Relaxed surfaces of La4Al2O9 (P21/c)

Miller indices refer to the conventional cell with roughly a = 7.8 Å, b = 11.1 Å, c = 11.5 Å, beta = 109.4°. A slab's termination, or an adsorbate's site, needn't be the most stable one. Unless it was free, the lattice is the bulk crystal's, which may come from another functional.

A (012) slab (24 Al, 48 La and 108 O atoms), relaxed in r2SCAN+rVV10 with the first 68 atoms held:
180
Lattice="7.9262 0 0 3.8691 24.583 0 0 0 30.0361" pbc="T T F"
La 3.014 14.862 12.38
La 10.917 21.545 12.409
La 6.89 21.503 12.498
La 5.057 0.332 12.569
La 6.926 14.901 12.644
La 8.963 18.312 12.714
La 1.043 0.371 12.832
La 4.936 18.271 12.804
O 7.194 10.041 13.427
O 9.138 15.972 13.537
O 6.941 1.549 13.575
O 3.123 1.558 13.557
O 2.773 10.038 13.569
La 8.982 11.734 13.611
O 6.977 19.354 13.557
O 10.883 19.413 13.64
O 9.129 22.738 13.623
La 4.955 11.689 13.699
O 4.718 15.89 13.668
O 4.707 22.629 13.715
O 7.204 4.347 13.86
O 2.783 4.296 14.005
La 1.079 5.943 14.015
O 6.941 12.996 13.994
O 3.034 13.098 13.989
La 4.992 5.713 14.148
O 6.926 7.248 14.498
O 3.108 7.257 14.479
Al 6.723 2.87 14.702
Al 6.711 8.978 14.728
Al 3.338 2.811 14.772
Al 3.325 8.96 14.818
O 5.018 9.428 14.942
O 5.031 3.258 14.992
O 6.953 21.929 15.044
O 6.965 15.759 15.094
Al 8.658 16.227 15.218
Al 5.272 16.209 15.308
Al 5.26 22.316 15.334
Al 8.646 22.376 15.264
O 5.057 17.938 15.538
O 8.876 17.93 15.557
La 6.992 19.474 15.889
O 8.949 12.088 16.047
O 5.042 12.19 16.042
La 10.904 19.243 16.021
O 9.2 20.891 16.031
O 4.78 20.839 16.176
O 7.276 2.558 16.322
La 7.028 13.497 16.337
O 2.855 2.449 16.413
O 1.1 5.774 16.396
O 7.265 9.296 16.369
La 3.001 13.453 16.425
O 5.007 5.833 16.479
O 2.845 9.215 16.499
O 9.211 15.149 16.467
O 5.042 23.638 16.461
O 8.861 23.628 16.479
O 4.789 15.145 16.609
La 7.071 0.233 17.204
La 7.048 6.916 17.232
La 3.021 6.874 17.322
La 5.057 10.286 17.392
La 3.057 0.272 17.467
La 5.094 3.683 17.538
La 1.067 3.642 17.627
La 8.969 10.325 17.656
La 7.317 5.266 8.093
La 5.04 8.636 8.309
La 9.137 10.502 8.315
O 5.259 6.303 8.556
O 2.877 0.066 8.725
O 7.186 0.172 8.742
O 7.135 9.354 8.717
O 8.973 12.55 8.813
La 4.859 14.649 8.823
La 1.137 1.562 8.94
O 7.074 3.206 8.889
O 1.188 6.121 8.888
O 3.044 9.299 8.878
O 4.812 12.393 8.892
La 4.985 1.57 8.951
O 3.115 2.857 9.222
O 3.154 18.88 9.166
O 6.653 18.865 9.299
La 4.927 20.378 9.328
O 6.632 15.817 9.357
La 8.863 20.124 9.413
O 3.114 15.767 9.508
O 6.996 21.777 9.698
O 10.802 21.813 9.718
Al 7.208 23.496 9.946
Al 10.599 23.551 9.915
Al 7.157 17.319 10.023
Al 10.605 17.374 9.978
O 8.879 17.764 10.128
O 8.896 23.985 10.176
O 7.024 5.812 10.44
Al 5.333 6.286 10.364
Al 5.267 12.154 10.533
Al 8.593 12.437 10.495
Al 8.74 6.315 10.582
O 5.094 8.007 10.632
O 9.256 10.753 10.841
O 6.97 11.884 10.802
O 5.174 2.203 11.139
O 0.995 2.09 11.188
La 7.064 9.464 11.188
La 2.985 9.144 11.342
O 8.895 7.819 11.432
O 4.735 10.731 11.438
O 4.955 13.672 11.439
La 3.045 3.491 11.51
La 7.103 3.556 11.523
O 4.691 5.255 11.614
O 4.969 20.425 11.592
O 8.876 20.446 11.605
O 6.68 23.84 11.623
O 11.142 23.903 11.569
O 1.273 5.019 11.662
O 3.111 17.335 11.688
O 8.961 13.519 11.808
O 6.816 17.153 11.77
O 3.022 11.668 18.229
O 8.872 7.851 18.349
O 5.167 8.034 18.266
O 5.304 1.347 18.413
O 3.107 4.741 18.432
O 7.014 4.761 18.444
O 7.292 19.931 18.422
O 10.711 20.168 18.374
O 0.841 1.283 18.467
La 4.88 21.631 18.513
La 8.939 21.696 18.526
O 7.029 11.515 18.597
O 7.248 14.456 18.598
O 3.088 17.367 18.604
La 8.998 16.043 18.694
La 4.919 15.723 18.848
O 10.988 23.097 18.848
O 6.809 22.984 18.897
O 5.014 13.303 19.234
O 2.727 14.434 19.195
O 6.889 17.18 19.404
Al 3.39 12.75 19.541
Al 6.717 13.033 19.503
Al 3.243 18.871 19.455
O 4.959 19.375 19.596
Al 6.651 18.901 19.672
O 3.087 1.202 19.86
O 3.104 7.423 19.909
Al 4.826 7.868 20.013
Al 1.384 1.635 20.121
Al 4.775 1.69 20.09
Al 1.378 7.813 20.059
O 1.181 3.373 20.318
O 4.987 3.41 20.339
O 8.869 9.42 20.528
La 3.12 5.062 20.623
La 7.057 4.808 20.708
O 5.331 6.321 20.738
O 5.352 9.37 20.68
O 8.868 22.329 20.814
O 8.829 6.306 20.87
O 7.172 12.794 21.144
O 10.795 19.066 21.148
O 4.91 21.981 21.147
La 6.998 23.617 21.085
La 10.846 23.625 21.097
La 7.125 10.537 21.213
O 3.011 12.636 21.223
O 8.94 15.888 21.158
O 0.929 0.432 21.294
O 5.237 0.538 21.311
O 4.849 15.833 21.319
O 6.725 18.883 21.48
La 2.846 14.684 21.721
La 6.943 16.55 21.728
La 4.666 19.92 21.943

A (12-1) slab (24 Al, 48 La and 108 O atoms), relaxed in r2SCAN+rVV10 with the first 82 atoms held:
180
Lattice="11.4625 0 0 5.6109 18.4977 0 0 0 30.0575" pbc="T T F"
La 3.914 0.71 12.111
La 11.048 5.327 12.121
O 4.122 3.44 12.223
O 12.043 17.834 12.203
O 9.812 2.825 12.253
O 7.007 3.981 12.351
O 9.927 13.238 12.378
Al 14.23 13.734 12.443
O 7.684 9.044 12.545
La 11.025 15.61 12.459
La 7.331 6.575 12.618
La 3.891 10.578 13.006
O 3.538 8.109 13.08
La 11.659 1.542 13.166
Al 8.454 3.418 13.181
O 1.295 3.914 13.246
O 4.214 13.171 13.274
O 7.1 13.713 13.402
O 12.872 14.327 13.372
O 16.253 17.817 13.421
La 11.636 11.826 13.504
La 7.308 16.443 13.514
O 2.115 0.3 13.643
O 10.626 9.652 13.622
O 9.057 4.984 13.728
Al 8.787 13.42 13.715
O 5.484 6.066 14.108
O 4.924 1.216 14.228
La 5.386 3.604 14.272
La 12.52 8.223 14.279
O 13.435 10.474 14.333
O 9.299 15 14.3
Al 4.126 7.124 14.412
La 7.005 0.073 14.48
O 7.867 2.422 14.505
O 11.256 6.212 14.706
La 8.546 9.736 14.79
O 9.119 12.129 14.847
O 8.429 7.328 14.869
O 11.348 16.605 14.869
Al 15.921 17.099 14.982
Al 9.569 5.995 15.075
O 2.679 6.489 15.188
O 4.909 10.966 15.21
O 5.599 15.766 15.189
La 5.482 13.358 15.268
O 14.234 16.883 15.351
O 12.012 2.175 15.553
La 1.412 4.524 15.577
Al 9.902 15.97 15.645
O 12.054 12.621 15.725
La 3.03 0.993 15.785
O 3.492 3.381 15.83
O 4.728 8.095 15.758
La 12.97 14.872 15.778
O 8.544 17.029 15.949
Al 5.241 9.674 16.343
O 16.433 18.11 16.33
O 6.301 4.296 16.415
O 14.864 13.442 16.436
La 6.719 6.652 16.544
O 9.237 5.278 16.636
La 13.853 11.269 16.554
O 12.618 8.767 16.686
O 6.927 9.382 16.656
O 7.122 0.683 16.811
O 9.813 9.923 16.784
Al 11.425 1.178 16.876
La 8.22 3.054 16.892
O 10.489 14.985 16.978
La 10.136 12.517 17.051
La 6.697 16.519 17.439
O 6.344 14.051 17.513
La 3.002 7.484 17.599
Al 11.26 9.36 17.614
O 1.409 0.615 17.706
O 4.1 9.856 17.679
O 4.295 1.157 17.835
O 10.067 1.771 17.805
La 4.502 3.887 17.946
O 1.985 5.261 17.854
La 14.442 17.767 17.937
O 12.85 15.253 8.029
O 6.993 6.87 8.055
O 11.807 1.986 8.744
O 9.846 14.915 8.704
La 12.647 3.987 8.934
O 13.613 11.481 8.981
Al 11.468 15.498 9.048
La 8.518 5.792 9.121
O 4.126 7.619 9.105
La 13.984 13.786 9.141
Al 5.864 7.405 9.275
La 4.465 10.557 9.254
O 4.736 12.721 9.268
O 7.863 3.633 9.359
O 10.761 4.558 9.708
La 8.313 16.221 9.828
O 11.255 17.076 9.779
O 2.477 0.035 9.859
La 9.506 2.088 9.929
O 6.33 8.982 9.908
Al 1.135 1.046 10.029
La 9.784 12.817 10.066
O 8.336 0.116 10.215
La 5.812 3.664 10.422
O 7.878 13.949 10.35
O 11.816 14.32 10.411
O 5.699 1.406 10.547
O 6.241 6.13 10.522
O 8.596 10.672 10.546
Al 12.203 18.352 10.516
Al 13.114 11.023 10.571
O 2.127 5.049 10.768
O 11.181 0.569 10.946
O 14.296 9.738 10.895
La 2.853 7.407 10.955
O 11.45 10.837 10.983
O 1.771 2.381 11.058
Al 7.088 9.992 11.132
O 9.251 6.68 11.197
O 14.881 14.794 11.193
La 5.857 13.564 11.26
La 15.559 17.052 11.318
La 10.069 9.042 11.434
O 5.692 11.042 11.444
O 6.176 16.071 11.358
O 13.679 12.172 11.806
Al 2.443 3.761 11.928
O 12.061 7.442 11.95
O 9.073 16.826 12.013
O 4.954 6.269 18.045
Al 5.973 0.836 18.13
O 13.429 15.652 18.108
O 11.811 10.923 18.252
O 8.335 12.052 18.614
La 15.421 14.052 18.624
La 9.931 6.043 18.74
O 7.851 7.023 18.699
La 8.171 9.53 18.798
O 10.609 8.301 18.865
Al 6.939 13.102 18.926
O 16.238 16.415 18.861
O 6.645 2.216 18.999
O 8.698 4.028 19.112
O 14.04 12.258 19.075
La 11.174 15.687 19.102
O 11.193 13.356 19.163
O 11.901 18.045 19.29
O 2.717 3.191 19.51
Al 1.824 4.742 19.542
Al 12.376 12.071 19.486
O 5.432 12.422 19.512
O 7.787 16.965 19.536
La 2.605 0.932 19.636
O 13.674 8.774 19.647
O 6.149 9.146 19.707
O 11.543 4.481 19.842
Al 7.281 3.55 20.028
La 4.244 10.278 19.991
La 10.373 2.508 20.128
O 7.697 14.112 20.149
O 5.939 4.561 20.199
La 5.714 6.873 20.229
O 9.118 0.039 20.35
O 2.773 6.018 20.278
O 0.554 0.964 20.698
O 9.291 10.373 20.79
La 9.562 12.537 20.804
Al 8.163 15.69 20.782
La 11.505 9.309 20.917
La 5.51 17.303 20.936
Al 2.56 7.597 21.009
O 9.901 15.476 20.952
La 7.232 0.61 21.123
O 11.877 11.613 21.077
O 8.072 2.611 21.314
O 4.182 8.18 21.354
O 12.64 7.841 22.028
O 7.035 16.225 22.002
